Relaxed structures: I41/amd Sn(101) on F-43m BAs(111)B

4 cells of Sn(101) on 8 of BAs(111)B, with [10-1] along [10-1]; the film is strained by +1.7% and +0.3% in the plane and −0.8% along its normal. The learned potential PET-MAD placed the film on the substrate, for up to three pairs of terminations. DFT then relaxed up to 6 Å on each side of the interface, with the rest of the substrate held and the rest of the film rigid, and the same atoms of each slab alone.

The strained slab of I41/amd Sn(101) alone (Sn40), relaxed in r2SCAN+rVV10:
40
Lattice="6.7606 0 0 0 11.7097 0 0 0 25.6" pbc="T T F"
Sn 3.578 0.226 7.286
Sn 0.198 3.153 7.286
Sn 3.578 6.08 7.286
Sn 0.198 9.008 7.286
Sn 0.663 0.226 7.603
Sn 4.043 3.153 7.603
Sn 0.662 6.08 7.603
Sn 4.043 9.008 7.603
Sn 5.334 0.227 9.769
Sn 1.953 3.155 9.769
Sn 5.333 6.082 9.769
Sn 1.953 9.01 9.769
Sn 2.284 0.228 10.267
Sn 5.664 3.155 10.267
Sn 2.284 6.082 10.267
Sn 5.664 9.01 10.267
Sn 0.108 0.231 12.452
Sn 3.489 3.159 12.452
Sn 0.108 6.086 12.452
Sn 3.489 9.013 12.452
Sn 3.901 0.231 13.152
Sn 0.521 3.158 13.152
Sn 3.901 6.085 13.152
Sn 0.521 9.013 13.152
Sn 1.69 0.234 15.334
Sn 5.07 3.162 15.334
Sn 1.69 6.089 15.334
Sn 5.07 9.017 15.334
Sn 5.444 0.235 15.873
Sn 2.064 3.162 15.873
Sn 5.444 6.09 15.873
Sn 2.064 9.017 15.873
Sn 3.237 0.237 18.002
Sn 6.618 3.165 18.002
Sn 3.237 6.092 18.002
Sn 6.618 9.02 18.002
Sn 0.319 0.237 18.448
Sn 3.699 3.165 18.448
Sn 0.319 6.092 18.448
Sn 3.699 9.02 18.448

The interface (As64B64Sn40), relaxed in r2SCAN+rVV10:
168
Lattice="6.7606 0 0 0 11.7097 0 0 0 50.4" pbc="T T F"
As 5.098 2.957 7.354
As 1.717 8.812 7.354
B 3.592 2.073 8.842
B 0.211 7.928 8.842
B 6.554 2.083 8.854
B 5.088 4.651 8.906
B 3.174 7.938 8.854
B 1.708 10.505 8.906
B 1.708 4.896 9.137
B 5.089 10.751 9.137
As 0.042 0.033 9.366
As 3.377 0.029 9.366
As 1.701 2.927 9.367
As 3.423 5.888 9.366
As 6.758 5.883 9.366
As 5.081 8.782 9.367
As 5.051 2.939 9.999
As 1.671 8.794 9.999
B 0.003 0.014 11.571
B 3.379 0.015 11.569
B 1.688 2.916 11.588
B 3.383 5.869 11.571
B 6.76 5.87 11.569
B 5.068 8.77 11.588
B 5.074 2.915 11.918
B 1.693 8.77 11.918
As 5.07 0.942 12.349
As 1.693 0.97 12.288
As 0.022 3.932 12.346
As 3.355 3.919 12.341
As 1.689 6.797 12.349
As 5.073 6.825 12.288
As 3.402 9.787 12.346
As 6.735 9.773 12.341
B 1.69 0.976 14.403
B 5.07 0.976 14.403
B 0 3.903 14.403
B 3.38 3.903 14.403
B 1.69 6.831 14.403
B 5.07 6.831 14.403
B 0 9.758 14.403
B 3.38 9.758 14.403
As 0 1.952 15.093
As 3.38 1.952 15.093
As 1.69 4.879 15.093
As 5.07 4.879 15.093
As 0 7.807 15.093
As 3.38 7.807 15.093
As 1.69 10.734 15.093
As 5.07 10.734 15.093
B 0 1.952 17.163
B 3.38 1.952 17.163
B 1.69 4.879 17.163
B 5.07 4.879 17.163
B 0 7.807 17.163
B 3.38 7.807 17.163
B 1.69 10.734 17.163
B 5.07 10.734 17.163
As 0 0 17.853
As 3.38 0 17.853
As 1.69 2.927 17.853
As 5.07 2.927 17.853
As 0 5.855 17.853
As 3.38 5.855 17.853
As 1.69 8.782 17.853
As 5.07 8.782 17.853
B 0 0 19.923
B 3.38 0 19.923
B 1.69 2.927 19.923
B 5.07 2.927 19.923
B 0 5.855 19.923
B 3.38 5.855 19.923
B 1.69 8.782 19.923
B 5.07 8.782 19.923
As 1.69 0.976 20.613
As 5.07 0.976 20.613
As 0 3.903 20.613
As 3.38 3.903 20.613
As 1.69 6.831 20.613
As 5.07 6.831 20.613
As 0 9.758 20.613
As 3.38 9.758 20.613
B 1.69 0.976 22.683
B 5.07 0.976 22.683
B 0 3.903 22.683
B 3.38 3.903 22.683
B 1.69 6.831 22.683
B 5.07 6.831 22.683
B 0 9.758 22.683
B 3.38 9.758 22.683
As 0 1.952 23.373
As 3.38 1.952 23.373
As 1.69 4.879 23.373
As 5.07 4.879 23.373
As 0 7.807 23.373
As 3.38 7.807 23.373
As 1.69 10.734 23.373
As 5.07 10.734 23.373
B 3.38 1.956 25.338
B 0 7.805 25.334
B 0.003 1.953 25.497
B 1.694 4.882 25.489
B 5.068 4.877 25.488
B 3.388 7.801 25.492
B 1.689 10.732 25.485
B 5.072 10.739 25.487
As 3.377 0.052 26.131
As 5.026 2.903 26.141
As 6.759 5.903 26.132
As 1.652 8.75 26.122
As 5.121 8.764 26.14
As 0.002 -0.001 26.165
As 1.739 2.911 26.15
As 3.383 5.848 26.178
B 3.378 0.835 28.048
B 0.009 6.688 28.049
B 0.971 8.357 28.025
B 2.446 2.509 28.073
B 4.328 2.518 28.058
B 5.824 8.36 28.057
B 3.397 5.832 28.239
B 0.015 11.696 28.22
As 1.619 0.949 29.077
As 5.133 0.928 29.062
As 1.757 6.792 29.067
As 5.015 6.8 29.072
As 0.051 9.826 29.096
As 3.407 3.97 29.188
Sn 4.597 0.959 31.708
Sn 4.6 6.912 31.748
Sn 0.994 9.768 31.687
Sn 1.679 0.989 31.804
Sn 4.731 3.933 31.809
Sn 1.669 6.859 31.793
Sn 0.958 3.927 31.922
Sn 4.904 9.792 32.321
Sn 6.279 1.021 34.251
Sn 3.019 3.928 34.285
Sn 6.279 6.835 34.271
Sn 2.87 9.79 34.475
Sn 6.701 3.921 34.848
Sn 6.608 9.787 34.897
Sn 3.326 1.025 35.077
Sn 3.316 6.839 35.063
Sn 1.06 1.008 37.069
Sn 4.44 3.935 37.069
Sn 1.06 6.862 37.069
Sn 4.44 9.79 37.069
Sn 4.853 1.007 37.769
Sn 1.472 3.934 37.769
Sn 4.853 6.862 37.769
Sn 1.472 9.789 37.769
Sn 2.641 1.011 39.95
Sn 6.022 3.938 39.95
Sn 2.641 6.866 39.95
Sn 6.022 9.793 39.95
Sn 6.396 1.011 40.489
Sn 3.015 3.939 40.489
Sn 6.396 6.866 40.489
Sn 3.015 9.794 40.489
Sn 4.189 1.014 42.618
Sn 0.808 3.941 42.618
Sn 4.189 6.869 42.618
Sn 0.808 9.796 42.618
Sn 1.27 1.014 43.064
Sn 4.65 3.941 43.064
Sn 1.27 6.869 43.064
Sn 4.65 9.796 43.064
